Relaxed structures: LiYPo2

In LiYPo2, every Li atom was replaced by Na, Ag or In. Each began in the structure of LiYPo2, and the atoms and the lattice relaxed within its symmetry.

LiYPo2 (R-3m), relaxed in r2SCAN (VASP):
{"group": "R-3m", "cell": {"a": 4.442, "c": 21.752}, "sites": [["Li", "3a", 0, 0, 0], ["Po", "6c", 0, 0, 0.2522], ["Y", "3b", 0, 0, 0.5]]}

LiYPo2 (R-3m), relaxed in TM (VASP):
{"group": "R-3m", "cell": {"a": 4.379, "c": 21.468}, "sites": [["Li", "3a", 0, 0, 0], ["Po", "6c", 0, 0, 0.2541], ["Y", "3b", 0, 0, 0.5]]}

LiYPo2 (R-3m), relaxed in r2SCANh (VASP):
{"group": "R-3m", "cell": {"a": 4.43, "c": 21.782}, "sites": [["Li", "3a", 0, 0, 0], ["Po", "6c", 0, 0, 0.2521], ["Y", "3b", 0, 0, 0.5]]}

NaYPo2 (R-3m), relaxed in r2SCAN (VASP):
{"group": "R-3m", "cell": {"a": 4.518, "c": 23.076}, "sites": [["Na", "3a", 0, 0, 0], ["Po", "6c", 0, 0, 0.2453], ["Y", "3b", 0, 0, 0.5]]}

NaYPo2 (R-3m), relaxed in TM (VASP):
{"group": "R-3m", "cell": {"a": 4.463, "c": 22.895}, "sites": [["Na", "3a", 0, 0, 0], ["Po", "6c", 0, 0, 0.2465], ["Y", "3b", 0, 0, 0.5]]}

AgYPo2 (R-3m), relaxed in TM (VASP):
{"group": "R-3m", "cell": {"a": 4.445, "c": 21.235}, "sites": [["Ag", "3a", 0, 0, 0], ["Po", "6c", 0, 0, 0.2542], ["Y", "3b", 0, 0, 0.5]]}

AgYPo2 (R-3m), relaxed in r2SCANh (VASP):
{"group": "R-3m", "cell": {"a": 4.48, "c": 21.668}, "sites": [["Ag", "3a", 0, 0, 0], ["Po", "6c", 0, 0, 0.2519], ["Y", "3b", 0, 0, 0.5]]}

InYPo2 (R-3m), relaxed in r2SCAN (VASP):
{"group": "R-3m", "cell": {"a": 4.517, "c": 24.62}, "sites": [["In", "3a", 0, 0, 0], ["Po", "6c", 0, 0, 0.2411], ["Y", "3b", 0, 0, 0.5]]}

InYPo2 (R-3m), relaxed in TM (VASP):
{"group": "R-3m", "cell": {"a": 4.404, "c": 24.565}, "sites": [["In", "3a", 0, 0, 0], ["Po", "6c", 0, 0, 0.2431], ["Y", "3b", 0, 0, 0.5]]}
